Relaxed point defects in KCu2NbSe4 (Ama2)

Each is one defect in a periodic cell, named by the atoms that it adds and removes. Nearby atoms may have rearranged, and its site needn't be the most stable one. Unless it was free, the lattice is the bulk crystal's, which may come from another functional.

K in place of one Se atom (Cu12K7Nb6Se23, charge +2, atomic moments summing to 0.7 μB), relaxed in r2SCAN+rVV10:
48
Lattice="-7.6223 0 5.639 0 9.4058 -2.8195 -7.6223 0 -11.2779" pbc="T T T"
Cu -7.64 9.296 -12.519
Se -9.126 3.991 -11.263
Se -7.711 7.362 -11.09
Cu -5.724 8.053 -9.976
Nb -9.411 2.032 -9.879
K -6.546 4.78 -9.172
Se -11.478 2.07 -8.627
Se -13.496 5.325 -8.451
K -10.171 5.937 -8.518
Se -13.386 9.221 -8.387
Se -7.555 1.848 -8.297
Cu -9.624 1.971 -7.056
Nb -5.679 7.551 -7.083
Nb -13.399 7.225 -6.971
K -13.092 2.979 -6.1
Se -7.672 7.252 -5.776
Se -9.605 4.012 -5.732
Se -3.723 7.366 -5.712
Se -9.644 0.049 -5.571
Se -5.745 0.251 -5.462
Se -11.414 7.378 -5.519
K -5.445 3.497 -5.38
Cu -5.708 7.297 -4.276
Nb -9.615 2.124 -4.228
Cu -7.756 0.016 -4.078
Cu -11.531 0.01 -4.028
Cu -3.747 0.113 -4.035
Se -5.705 9.316 -2.903
Se -11.617 2.132 -2.806
Se -7.644 2.059 -2.804
Se -5.685 5.381 -2.822
K -9.163 5.964 -2.822
Se -3.762 2.096 -2.686
K -2.007 5.949 -2.743
Cu -1.703 2.007 -1.403
Cu -9.614 2.1 -1.404
Nb -5.705 7.344 -1.417
Cu -7.616 9.382 -1.4
Se -1.835 0.017 -0.014
Se -9.563 0.108 -0.005
K -5.834 3.406 -0.036
Se -9.533 4.076 -0.001
Se -7.694 7.393 -0.018
Se -3.747 7.439 0.018
Cu -3.796 0.009 1.407
Nb -9.477 2.125 1.421
Cu -5.751 7.311 1.422
Se -7.449 1.983 2.74

Cu in place of one Se atom (Cu13K6Nb6Se23, charge +1), loosely relaxed in r2SCAN+rVV10:
48
Lattice="-7.6223 0 5.639 0 9.4058 -2.8195 -7.6223 0 -11.2779" pbc="T T T"
Se -7.377 7.796 -10.944
Nb -9.591 2.112 -9.937
Cu -7.513 0.18 -9.787
Cu -6.664 8.906 -8.839
Se -7.52 2.308 -8.649
Se -5.294 5.366 -8.564
K -9.584 5.875 -8.614
Se -11.455 2.02 -8.376
Se -13.646 5.496 -8.368
Cu -11.203 9.371 -7.159
Cu -9.364 2.127 -7.099
Nb -5.69 7.19 -7.039
Nb -13.265 7.466 -7.027
Se -11.116 7.316 -5.885
Se -13.248 0.017 -5.696
Se -9.128 0.134 -5.693
K -13.254 3.456 -5.717
Se -9.319 4.089 -5.679
Se -3.778 7.522 -5.659
K -5.728 3.459 -5.632
Se -7.647 7.332 -5.629
Cu -4.374 0.01 -4.564
Nb -9.371 2.145 -4.259
Cu -12.751 7.39 -4.206
Cu -5.695 7.425 -4.198
Cu -7.341 0.13 -3.817
Se -11.48 1.993 -3.063
Se -4.15 1.862 -2.948
K -2.074 5.965 -2.889
Se -5.67 5.406 -2.83
Se -5.784 9.375 -2.756
K -9.42 5.95 -2.741
Se -7.575 2.135 -2.612
Cu -2.158 1.862 -1.485
Cu -9.702 2.015 -1.464
Nb -5.758 7.33 -1.38
Cu -7.82 9.334 -1.391
Cu -3.821 9.394 -1.252
Se -2.222 3.942 -0.204
Se -9.803 0.003 -0.108
Se -9.844 3.982 -0.043
Se -7.773 7.34 -0.007
Se -1.89 0.001 0.064
K -5.806 3.473 0.141
Se -3.796 7.379 0.07
Nb -9.769 2 1.338
Cu -5.83 7.407 1.433
Se -7.794 1.953 2.757

Cu in place of one Se atom (Cu13K6Nb6Se23, charge -1), loosely relaxed in r2SCAN+rVV10:
48
Lattice="-7.6223 0 5.639 0 9.4058 -2.8195 -7.6223 0 -11.2779" pbc="T T T"
Cu -7.568 9.319 -12.638
Se -7.623 7.292 -11.327
Cu -5.69 7.21 -9.909
Nb -9.45 2.021 -9.817
Cu -5.743 9.303 -8.825
Se -13.302 5.315 -8.604
Se -13.253 9.286 -8.502
Se -7.463 1.88 -8.403
Se -11.432 1.979 -8.409
Se -5.606 5.196 -8.439
K -9.252 5.943 -8.415
Nb -5.689 7.369 -7.211
Nb -13.285 7.224 -7.135
Cu -9.434 1.934 -6.994
Cu -11.292 9.266 -7.024
Se -7.665 7.456 -5.756
Se -11.352 7.277 -5.662
Se -3.745 7.529 -5.709
K -13.282 3.433 -5.605
K -5.749 3.48 -5.594
Se -9.504 3.964 -5.641
Se -9.22 0.029 -5.547
Cu -5.725 7.481 -4.326
Nb -9.473 2.04 -4.17
Cu -7.102 0.284 -4.034
Cu -4.392 0.319 -4.018
Se -11.525 1.878 -2.868
Se -5.77 5.461 -2.943
K -9.682 5.995 -2.832
K -1.991 5.982 -2.808
Se -7.582 2.164 -2.652
Se -3.923 2.223 -2.653
Nb -5.781 7.365 -1.486
Cu -9.643 2.029 -1.355
Cu -1.848 2.051 -1.374
Cu -7.818 9.369 -1.379
Se -3.764 7.384 -0.109
Se -5.837 0.011 -0.029
Se -1.89 0.041 -0.013
K -5.771 3.454 -0.012
Se -9.688 4.06 -0.003
Se -7.742 7.353 -0.036
Se -9.881 0.115 0.096
Se -1.776 3.996 0.064
Cu -5.721 7.344 1.312
Cu -3.865 0.037 1.431
Nb -9.658 2.133 1.459
Se -7.59 2.003 2.75

Cu in place of one Se atom (Cu13K6Nb6Se23, charge -3), loosely relaxed in r2SCAN+rVV10:
48
Lattice="-7.6223 0 5.639 0 9.4058 -2.8195 -7.6223 0 -11.2779" pbc="T T T"
Se -7.741 7.449 -11.262
Nb -9.347 2.045 -9.906
Cu -5.86 7.015 -9.806
Cu -7.639 0.038 -9.744
Se -13.456 5.403 -8.559
Se -5.758 9.376 -8.551
K -9.626 5.932 -8.466
Se -11.356 2.031 -8.447
Se -7.441 2.949 -8.431
Cu -6.414 5.087 -8.296
Nb -5.834 7.233 -7.166
Nb -13.397 7.331 -7.065
Cu -9.337 2.197 -7.046
Cu -11.401 9.33 -6.961
Cu -3.899 9.338 -7.025
Se -3.794 7.212 -5.799
Se -9.475 0.111 -5.673
K -13.286 3.48 -5.691
Se -13.375 0.02 -5.585
Se -11.479 7.256 -5.572
Se -7.759 7.413 -5.641
K -5.702 3.335 -5.541
Se -9.617 4.077 -5.548
Cu -5.723 7.29 -4.288
Nb -9.551 2.079 -4.195
Cu -7.564 0.056 -4.141
Se -5.705 9.302 -2.879
Se -3.907 1.916 -2.826
Se -11.544 1.961 -2.795
Se -7.553 2.049 -2.789
Se -5.669 5.334 -2.827
K -9.468 5.993 -2.782
K -1.844 6.041 -2.801
Cu -1.916 1.963 -1.453
Cu -9.542 2.022 -1.406
Nb -5.723 7.307 -1.429
Cu -7.635 9.356 -1.406
Se -1.695 3.988 -0.183
Se -1.979 0.004 -0.078
Se -9.568 0.011 -0.041
Se -9.561 3.998 0.003
Se -7.721 7.375 -0.025
Se -3.762 7.433 0.012
K -5.405 3.341 0.066
Nb -9.551 2.022 1.4
Cu -5.755 7.468 1.393
Cu -3.829 0.035 1.473
Se -7.521 1.958 2.751

Cu in place of one Se atom (Cu13K6Nb6Se23, charge -2, atomic moments summing to 0.7 μB), loosely relaxed in r2SCAN+rVV10:
48
Lattice="-7.6223 0 5.639 0 9.4058 -2.8195 -7.6223 0 -11.2779" pbc="T T T"
Se -7.735 7.452 -11.244
Nb -9.359 2.065 -9.904
Cu -5.82 7.015 -9.82
Cu -7.633 0.045 -9.727
Se -13.463 5.412 -8.551
K -9.717 5.93 -8.464
Se -5.765 9.342 -8.535
Se -11.352 2.035 -8.445
Se -7.418 2.888 -8.408
Cu -6.497 5.097 -8.399
Nb -5.851 7.23 -7.167
Nb -13.403 7.334 -7.055
Cu -9.343 2.199 -7.044
Cu -11.407 9.343 -6.958
Cu -3.887 9.315 -7.022
Se -3.807 7.184 -5.81
Se -9.486 0.123 -5.669
K -13.279 3.452 -5.723
Se -13.37 0.01 -5.579
Se -11.459 7.264 -5.595
Se -7.763 7.398 -5.635
K -5.691 3.348 -5.543
Se -9.636 4.079 -5.548
Cu -5.724 7.292 -4.286
Nb -9.554 2.089 -4.195
Cu -7.591 0.046 -4.131
Se -5.694 9.306 -2.88
Se -3.901 1.9 -2.819
Se -11.53 1.952 -2.784
Se -7.554 2.052 -2.793
Se -5.664 5.348 -2.82
K -9.439 6.001 -2.785
K -1.841 6.034 -2.803
Cu -9.533 2.013 -1.402
Cu -1.91 1.979 -1.447
Nb -5.706 7.319 -1.425
Cu -7.623 9.364 -1.404
Se -1.713 4.007 -0.167
Se -1.929 0.02 -0.067
Se -9.56 0.009 -0.036
Se -9.594 3.988 0.003
Se -7.705 7.383 -0.029
Se -3.753 7.441 0.017
K -5.385 3.369 0.058
Nb -9.554 2.015 1.398
Cu -5.749 7.465 1.398
Cu -3.799 0.034 1.461
Se -7.535 1.97 2.753

Cu in place of one Nb atom (Cu13K6Nb5Se24, charge -4), loosely relaxed in r2SCAN+rVV10:
48
Lattice="-7.6223 0 5.639 0 9.4058 -2.8195 -7.6223 0 -11.2779" pbc="T T T"
Se -7.726 7.445 -11.253
Nb -9.548 2.123 -9.9
Cu -7.667 0.026 -9.801
Cu -5.741 7.488 -9.768
Se -11.521 2.04 -8.461
Se -7.564 2.067 -8.5
Se -13.483 5.38 -8.498
Se -5.679 5.402 -8.528
Se -13.361 9.367 -8.479
Se -9.456 9.383 -8.459
K -8.846 6.024 -8.25
Cu -9.522 1.955 -7.07
Nb -13.402 7.337 -7.049
Cu -5.697 7.329 -6.975
Cu -3.921 9.298 -6.992
Cu -11.41 9.353 -7.021
Cu -7.486 9.214 -6.923
K -5.736 3.733 -5.759
Se -5.73 0.176 -5.728
Se -9.566 3.959 -5.673
Se -11.425 7.358 -5.671
Se -3.597 7.393 -5.566
K -13.186 3.543 -5.477
Se -7.804 7.326 -5.477
Cu -5.684 7.293 -4.368
Nb -9.483 2.001 -4.247
K -2.11 6.028 -2.957
Se -5.706 9.295 -2.885
Se -11.459 1.949 -2.83
Se -7.509 1.938 -2.844
Se -3.891 1.991 -2.844
Se -5.569 5.333 -2.82
K -10.059 6.076 -2.762
Nb -5.684 7.301 -1.451
Cu -9.455 1.963 -1.43
Cu -1.915 2.077 -1.443
Cu -7.61 9.364 -1.384
Se -9.49 3.971 -0.062
Se -1.923 4.073 -0.054
Se -7.691 7.328 -0.062
Se -9.544 0.008 -0.009
Se -1.94 0.093 -0.036
K -5.861 3.358 -0.026
Se -3.732 7.422 0.019
Nb -9.55 2.021 1.385
Cu -5.749 7.384 1.386
Cu -3.846 0.031 1.483
Se -7.543 1.97 2.797

Cu in place of one Nb atom (Cu13K6Nb5Se24, charge -3, atomic moments summing to 0.8 μB), loosely relaxed in r2SCAN+rVV10:
48
Lattice="-7.6223 0 5.639 0 9.4058 -2.8195 -7.6223 0 -11.2779" pbc="T T T"
Se -7.705 7.46 -11.25
Nb -9.552 2.122 -9.905
Cu -7.654 0.037 -9.8
Cu -5.7 7.479 -9.8
Se -11.515 2.038 -8.458
Se -7.563 2.086 -8.514
Se -13.48 5.386 -8.486
Se -5.733 5.423 -8.51
Se -13.353 9.367 -8.478
Se -9.462 9.396 -8.474
K -8.951 5.984 -8.344
Cu -9.511 1.978 -7.073
Nb -13.384 7.343 -7.045
Cu -5.678 7.379 -7.014
Cu -3.89 9.287 -7.002
Cu -11.404 9.362 -7.019
Cu -7.517 9.24 -6.921
K -5.714 3.702 -5.752
Se -5.737 0.152 -5.704
Se -9.546 3.967 -5.663
Se -11.394 7.364 -5.669
Se -7.681 7.271 -5.608
Se -3.64 7.396 -5.553
K -13.198 3.549 -5.48
Cu -5.686 7.332 -4.301
Nb -9.471 2.007 -4.248
Se -3.901 1.988 -2.863
K -2.081 6.031 -2.946
Se -7.503 1.94 -2.831
Se -11.453 1.962 -2.839
Se -5.592 5.346 -2.812
Se -5.722 9.313 -2.849
Se -9.543 9.392 -2.827
K -10.083 6.022 -2.733
Cu -1.939 2.058 -1.45
Cu -9.462 1.944 -1.43
Nb -5.698 7.304 -1.427
Cu -7.628 9.359 -1.351
Se -9.487 3.957 -0.068
Se -1.949 4.062 -0.072
Se -1.936 0.087 -0.027
K -5.835 3.384 -0.002
Se -7.704 7.328 -0.038
Se -3.737 7.414 0.026
Nb -9.554 2.015 1.381
Cu -5.753 7.381 1.394
Cu -3.84 0.021 1.492
Se -7.561 1.978 2.804

Nb in place of one Se atom (Cu12K6Nb7Se23, charge +1), loosely relaxed in r2SCAN+rVV10:
48
Lattice="-7.6223 0 5.639 0 9.4058 -2.8195 -7.6223 0 -11.2779" pbc="T T T"
Se -7.577 7.598 -10.963
Nb -5.621 9.217 -10.207
Cu -5.659 6.674 -9.851
Cu -7.526 0.016 -9.783
Nb -9.437 2.055 -9.766
Se -13.281 9.336 -8.53
Se -11.461 2.062 -8.427
Se -13.395 5.38 -8.358
K -9.544 5.937 -8.363
Se -7.434 1.883 -8.256
Se -5.735 5.056 -8.263
Nb -5.741 7.331 -7.242
Cu -9.527 2.028 -6.963
Nb -13.321 7.404 -6.993
Cu -11.377 9.357 -7.026
Se -7.671 7.536 -5.807
Se -3.836 7.57 -5.8
Se -9.351 0.072 -5.571
K -13.308 3.371 -5.617
Se -9.6 4.012 -5.569
K -5.633 3.529 -5.447
Se -11.377 7.535 -5.393
Cu -7.101 0.247 -4.412
Cu -4.389 0.245 -4.434
Cu -5.758 7.502 -4.316
Nb -9.512 2.058 -4.15
Se -5.696 5.484 -2.916
Se -7.502 2.065 -2.821
Se -3.957 2.068 -2.773
K -2.025 5.94 -2.796
K -9.389 5.981 -2.75
Se -11.56 1.879 -2.733
Cu -9.495 1.989 -1.379
Nb -5.731 7.365 -1.426
Cu -1.921 2.012 -1.35
Cu -7.759 9.337 -1.322
Se -5.786 0.01 0.025
Se -9.782 0.062 0.03
Se -9.558 3.994 -0.02
Se -7.711 7.314 0.004
Se -3.752 7.382 0.004
Se -1.861 0.046 0.086
K -5.858 3.524 0.065
Se -1.71 3.984 0.07
Nb -9.62 2.067 1.446
Cu -5.735 7.291 1.426
Cu -3.828 0.038 1.533
Se -7.626 1.947 2.827

Nb in place of one Se atom (Cu12K6Nb7Se23, charge +3), loosely relaxed in r2SCAN+rVV10:
48
Lattice="-7.6223 0 5.639 0 9.4058 -2.8195 -7.6223 0 -11.2779" pbc="T T T"
Se -7.841 7.403 -11.107
Se -8.126 3.916 -10.843
Nb -9.56 2.032 -10.051
Cu -5.829 7.23 -9.798
Cu -7.869 0.183 -9.24
Nb -7.245 2.761 -8.81
Se -11.451 2.189 -8.563
Se -5.813 5.166 -8.466
Se -13.657 5.773 -8.535
K -9.843 5.983 -8.509
Se -9.683 9.262 -8.464
Se -5.837 9.192 -8.371
Cu -9.204 1.35 -7.479
Nb -5.794 7.152 -6.998
Nb -13.535 7.564 -6.945
Cu -7.8 9.117 -6.927
Cu -3.878 9.292 -6.949
Se -8.423 3.418 -6.537
K -12.505 3.953 -6.058
Se -7.772 7.123 -5.592
Se -3.827 7.267 -5.599
Se -11.49 7.464 -5.615
K -5.298 3.595 -5.316
Se -13.663 0.412 -5.218
Nb -9.294 2.001 -4.562
Cu -5.793 7.289 -4.166
Cu -11.526 0.179 -4.096
Se -11.329 2.436 -3.239
Se -7.559 1.797 -2.92
Se -5.805 9.341 -2.869
Se -3.885 1.878 -2.739
K -2.029 5.846 -2.689
K -9.419 6.095 -2.71
Se -1.992 9.248 -2.679
Se -5.717 5.399 -2.639
Cu -1.846 1.338 -1.638
Cu -9.553 2.117 -1.591
Nb -5.836 7.42 -1.31
Se -9.678 0.102 -0.138
Se -9.564 4.032 -0.092
Se -7.887 7.531 0.005
K -6.08 3.448 0.057
Se -3.98 7.665 0.256
Cu -7.763 0.027 1.348
Nb -9.622 2.079 1.331
Cu -3.968 0.085 1.518
Cu -6.05 7.841 1.506
Se -7.611 2.015 2.727

Nb in place of one Se atom (Cu12K6Nb7Se23, charge +5), loosely relaxed in r2SCAN+rVV10:
48
Lattice="-7.6223 0 5.639 0 9.4058 -2.8195 -7.6223 0 -11.2779" pbc="T T T"
Cu -7.736 9.368 -12.653
Se -7.756 7.398 -11.228
Se -9.209 3.992 -10.871
Cu -5.722 7.555 -9.881
Nb -9.439 2.063 -9.455
Se -5.451 5.547 -8.568
Se -11.638 2.22 -8.398
Se -13.315 5.548 -8.444
Se -9.572 8.939 -8.29
K -9.785 5.608 -7.992
Cu -10.966 0.232 -7.3
Nb -7.808 0.199 -7.107
Se -8.242 2.729 -7.065
Nb -5.596 7.396 -7.062
Nb -13.306 7.481 -7.059
Cu -7.605 9.329 -6.887
Se -13.483 0.079 -5.686
Se -5.69 0.139 -5.678
K -13.551 3.537 -5.724
Se -7.576 7.299 -5.652
K -5.245 3.736 -5.599
Se -3.672 7.594 -5.633
Se -11.367 7.693 -5.619
Nb -9.274 1.985 -4.759
Cu -11.592 0.281 -4.2
Cu -5.632 7.503 -4.247
Cu -3.732 0.225 -4.04
Se -11.278 2.495 -3.438
Se -7.57 2.086 -3.072
Se -3.801 2.256 -2.754
Se -5.705 5.533 -2.839
K -2.08 5.954 -2.816
K -9.412 6.215 -2.784
Cu -9.574 2.228 -1.66
Nb -5.774 7.477 -1.424
Cu -1.828 2.214 -1.27
Se -9.483 4.159 -0.185
Se -9.583 0.273 -0.079
Se -5.769 0.085 -0.032
K -5.883 3.576 -0.021
Se -7.75 7.536 -0.015
Se -3.773 7.483 0.043
Se -2.008 0.244 0.078
Nb -9.508 2.291 1.352
Cu -5.806 7.478 1.397
Cu -7.69 0.144 1.47
Cu -3.925 0.219 1.479
Se -7.568 2.172 2.808

Nb in place of one Se atom (Cu12K6Nb7Se23, charge -1, atomic moments summing to 1.6 μB), loosely relaxed in r2SCAN+rVV10:
48
Lattice="-7.6223 0 5.639 0 9.4058 -2.8195 -7.6223 0 -11.2779" pbc="T T T"
Cu -7.525 9.39 -12.586
Se -9.274 3.986 -11.176
Se -7.623 7.562 -10.992
Cu -5.813 6.511 -9.919
Nb -5.735 9.134 -9.869
Nb -9.418 2.033 -9.748
Se -11.503 2.057 -8.472
Se -13.285 9.317 -8.501
Se -13.393 5.343 -8.426
K -9.441 5.958 -8.309
Se -7.498 1.83 -8.175
Se -5.663 5.027 -8.217
Nb -5.73 7.39 -7.35
Cu -9.626 2.024 -6.954
Nb -13.334 7.34 -7.016
Cu -11.425 9.332 -6.939
Se -7.659 7.58 -5.85
Se -3.789 7.625 -5.875
Se -9.415 0.075 -5.553
K -13.289 3.318 -5.577
Se -9.768 4.003 -5.551
K -5.65 3.451 -5.46
Se -11.488 7.534 -5.298
Cu -7.118 0.287 -4.494
Cu -4.369 0.297 -4.492
Cu -5.717 7.502 -4.396
Nb -9.589 2.045 -4.125
Se -5.69 5.494 -2.967
Se -7.51 2.13 -2.859
Se -3.898 2.106 -2.772
K -9.53 6.01 -2.776
K -1.928 5.978 -2.77
Se -11.546 1.831 -2.613
Nb -5.722 7.37 -1.474
Cu -9.429 2.048 -1.358
Cu -7.691 9.384 -1.35
Cu -1.874 2.033 -1.343
Se -5.752 0.007 -0.038
Se -9.682 0.117 0.045
K -5.819 3.496 0.025
Se -9.479 4.052 0.012
Se -7.695 7.348 -0.036
Se -3.752 7.381 -0.032
Se -1.852 0.048 0.068
Cu -5.73 7.295 1.401
Cu -3.838 0.042 1.479
Nb -9.55 2.103 1.459
Se -7.552 1.971 2.847

Nb in place of one Se atom (Cu12K6Nb7Se23, charge -3), loosely relaxed in r2SCAN+rVV10:
48
Lattice="-7.6223 0 5.639 0 9.4058 -2.8195 -7.6223 0 -11.2779" pbc="T T T"
Se -7.605 7.543 -11.093
Nb -9.464 2.107 -9.85
Cu -5.506 7.056 -9.922
Cu -7.564 0.022 -9.818
Nb -6.776 9.185 -8.962
Se -9.39 9.192 -8.726
Se -13.244 9.323 -8.481
Se -11.463 2.043 -8.422
Se -7.462 2.009 -8.444
Se -5.689 5.172 -8.446
K -9.145 5.8 -8.296
Nb -5.961 7.415 -7.25
Nb -13.377 7.275 -7.077
Cu -11.206 9.077 -7.101
Cu -9.466 1.896 -7.037
Se -11.291 7.012 -5.817
Se -3.86 7.629 -5.799
K -5.701 3.554 -5.597
Se -9.24 3.785 -5.55
Se -7.834 7.553 -5.588
K -12.792 3.439 -5.535
Cu -4.408 0.234 -4.457
Cu -5.774 7.516 -4.345
Nb -9.106 1.72 -4.217
Cu -6.763 0.561 -3.699
Se -11.362 1.718 -3.035
K -2.213 6.112 -2.99
Se -5.702 5.507 -2.924
Se -4.015 2.088 -2.808
K -9.79 6.016 -2.816
Se -7.49 2.387 -2.401
Nb -5.81 7.401 -1.471
Cu -9.642 2.116 -1.444
Cu -1.969 2.08 -1.435
Se -7.823 7.408 -0.085
Se -5.812 0.048 -0.003
Se -9.84 0.145 -0.023
Se -1.911 0.087 -0.007
K -5.464 3.515 0.022
Se -9.872 4.1 -0.034
Se -1.906 4.061 -0.024
Se -3.844 7.39 -0.028
Cu -7.827 0.022 1.396
Nb -9.706 2.142 1.386
Cu -5.872 7.386 1.362
Cu -3.859 0.049 1.482
Se -7.654 2.053 2.721
Se -6.137 5.386 2.745

Nb in place of one Se atom (Cu12K6Nb7Se23, charge +2, atomic moments summing to 0.8 μB), loosely relaxed in r2SCAN+rVV10:
48
Lattice="-7.6223 0 5.639 0 9.4058 -2.8195 -7.6223 0 -11.2779" pbc="T T T"
Se -9.311 3.967 -11.212
Se -7.539 7.562 -10.979
Nb -5.614 9.295 -10.142
Cu -7.512 0.012 -9.755
Nb -9.435 2.053 -9.761
Cu -5.647 6.693 -9.843
Se -13.284 9.318 -8.513
Se -11.456 2.072 -8.428
Se -13.358 5.391 -8.374
K -9.526 5.919 -8.377
Se -7.419 1.893 -8.235
Se -5.703 5.07 -8.248
Nb -5.732 7.313 -7.218
Cu -9.531 2.034 -6.958
Nb -13.313 7.368 -7.026
Cu -11.386 9.349 -7.011
Se -7.672 7.57 -5.817
Se -3.839 7.618 -5.793
Se -9.377 0.069 -5.577
K -13.317 3.356 -5.608
Se -9.605 4.01 -5.561
K -5.635 3.534 -5.419
Se -11.395 7.504 -5.409
Cu -4.404 0.249 -4.492
Cu -7.116 0.231 -4.432
Cu -5.766 7.54 -4.316
Nb -9.509 2.055 -4.152
Se -5.718 5.51 -2.936
Se -7.505 2.048 -2.823
Se -3.961 2.039 -2.777
K -2.105 5.919 -2.834
Se -11.563 1.883 -2.726
K -9.374 5.97 -2.726
Cu -9.494 1.979 -1.379
Nb -5.733 7.375 -1.428
Cu -1.919 1.99 -1.347
Cu -7.758 9.342 -1.312
Se -9.775 0.049 0.028
Se -5.784 0.03 0.037
K -5.873 3.522 0.017
Se -9.576 3.984 -0.028
Se -7.709 7.318 0.011
Se -3.747 7.384 0.001
Se -1.85 0.038 0.108
Nb -9.625 2.063 1.443
Cu -5.727 7.301 1.409
Cu -3.83 0.044 1.541
Se -7.63 1.955 2.824

Nb in place of one Se atom (Cu12K6Nb7Se23, charge +4, atomic moments summing to 0.9 μB), loosely relaxed in r2SCAN+rVV10:
48
Lattice="-7.6223 0 5.639 0 9.4058 -2.8195 -7.6223 0 -11.2779" pbc="T T T"
Cu -7.763 9.395 -12.555
Se -7.748 7.378 -11.177
Se -9.184 3.978 -10.882
Cu -5.707 7.559 -9.877
Nb -9.441 2.049 -9.467
Se -5.438 5.554 -8.557
Se -11.653 2.217 -8.404
Se -13.349 5.543 -8.448
Se -9.566 8.947 -8.349
K -9.825 5.63 -8.053
Cu -10.98 0.238 -7.317
Nb -7.762 0.287 -7.124
Se -8.267 2.801 -7.055
Nb -5.583 7.411 -7.065
Nb -13.344 7.47 -7.047
Cu -7.578 9.338 -6.928
Se -5.632 0.149 -5.681
K -13.541 3.516 -5.73
Se -7.579 7.314 -5.679
Se -13.524 0.067 -5.649
K -5.244 3.728 -5.607
Se -3.672 7.583 -5.612
Se -11.369 7.662 -5.639
Nb -9.302 1.966 -4.762
Cu -11.603 0.246 -4.201
Cu -5.65 7.493 -4.245
Cu -3.713 0.219 -4.01
Se -11.296 2.467 -3.43
Se -7.58 2.091 -3.093
Se -3.799 2.27 -2.757
Se -5.715 5.526 -2.83
K -2.05 5.964 -2.775
K -9.405 6.218 -2.788
Cu -9.569 2.228 -1.66
Nb -5.776 7.48 -1.423
Cu -1.822 2.195 -1.268
Se -9.466 4.16 -0.183
Se -9.585 0.269 -0.076
Se -5.769 0.08 -0.039
K -5.863 3.557 -0.004
Se -7.754 7.535 -0.02
Se -3.78 7.489 0.044
Se -1.992 0.206 0.079
Nb -9.503 2.287 1.356
Cu -5.811 7.488 1.399
Cu -7.688 0.146 1.462
Cu -3.927 0.228 1.462
Se -7.562 2.167 2.806

Nb in place of one Se atom (Cu12K6Nb7Se23, charge -2, atomic moments summing to 0.8 μB), loosely relaxed in r2SCAN+rVV10:
48
Lattice="-7.6223 0 5.639 0 9.4058 -2.8195 -7.6223 0 -11.2779" pbc="T T T"
Se -7.603 7.541 -11.111
Nb -9.478 2.103 -9.874
Cu -5.531 7.109 -9.887
Cu -7.56 0.025 -9.82
Nb -6.759 9.27 -8.984
Se -9.391 9.18 -8.696
Se -7.466 2.016 -8.473
Se -13.239 9.313 -8.476
Se -11.442 2.034 -8.419
Se -5.727 5.197 -8.439
K -9.182 5.776 -8.315
Nb -5.943 7.416 -7.224
Cu -9.436 1.856 -7.052
Nb -13.372 7.273 -7.078
Cu -11.219 9.087 -7.065
Se -11.325 7.025 -5.779
Se -3.875 7.624 -5.796
K -5.681 3.585 -5.573
Se -9.203 3.758 -5.575
Se -7.833 7.52 -5.606
K -12.786 3.462 -5.548
Cu -4.388 0.229 -4.447
Cu -5.787 7.515 -4.336
Nb -9.08 1.73 -4.219
Cu -6.746 0.548 -3.688
Se -11.345 1.745 -3.045
K -2.232 6.082 -2.984
Se -5.736 5.508 -2.915
Se -4.016 2.088 -2.812
K -9.755 6.001 -2.814
Se -7.482 2.378 -2.403
Cu -9.631 2.113 -1.451
Nb -5.82 7.405 -1.464
Cu -1.972 2.062 -1.444
Se -7.827 7.416 -0.074
Se -5.809 0.045 -0.005
Se -9.835 0.139 -0.032
Se -1.905 0.079 -0.01
K -5.501 3.529 0.027
Se -9.867 4.093 -0.05
Se -1.925 4.051 -0.038
Se -3.847 7.387 -0.029
Cu -7.827 0.023 1.394
Nb -9.707 2.136 1.37
Cu -5.872 7.381 1.363
Cu -3.853 0.041 1.482
Se -7.666 2.057 2.716
Se -6.13 5.385 2.755

Nb in place of one Cu atom (Cu11K6Nb7Se24, charge +2), relaxed in r2SCAN+rVV10:
48
Lattice="-7.6223 0 5.639 0 9.4058 -2.8195 -7.6223 0 -11.2779" pbc="T T T"
Nb -7.615 9.391 -12.476
Se -7.745 7.163 -11.324
Nb -9.614 2.144 -9.878
Cu -5.754 7.453 -9.912
Se -5.759 5.437 -8.553
Se -11.544 1.996 -8.451
Se -13.194 5.338 -8.523
Se -13.365 9.355 -8.516
Se -5.738 9.392 -8.475
Se -7.52 2.189 -8.447
K -9.406 5.992 -8.382
Cu -9.551 1.993 -7.081
Nb -13.247 7.24 -7.073
Nb -5.74 7.346 -7.074
Cu -3.785 9.394 -6.998
Se -9.568 4.005 -5.717
Se -3.752 7.375 -5.68
Se -9.573 0.047 -5.649
K -13.173 3.471 -5.628
K -5.609 3.485 -5.607
Se -11.348 7.42 -5.609
Se -7.704 7.395 -5.634
Cu -5.715 7.402 -4.256
Nb -9.538 2.093 -4.248
Cu -11.49 0.033 -4.118
Cu -7.65 0.002 -4.146
Se -7.547 2.044 -2.862
Se -5.707 5.403 -2.875
K -2.145 5.883 -2.917
Se -11.501 2.033 -2.803
Se -3.857 1.988 -2.813
K -9.451 5.957 -2.804
Se -5.649 9.36 -2.816
Cu -9.488 2.006 -1.43
Cu -1.854 2.078 -1.439
Nb -5.704 7.324 -1.426
Cu -3.751 9.369 -1.283
Se -1.877 0.03 -0.055
K -5.884 3.435 -0.074
Se -9.542 4.004 -0.058
Se -9.473 0.04 -0.014
Se -1.997 4.043 -0.041
Se -7.699 7.379 -0.018
Se -3.746 7.372 0.039
Nb -9.513 2.071 1.385
Cu -5.766 7.31 1.383
Cu -7.571 0.024 1.5
Se -7.522 2.066 2.812
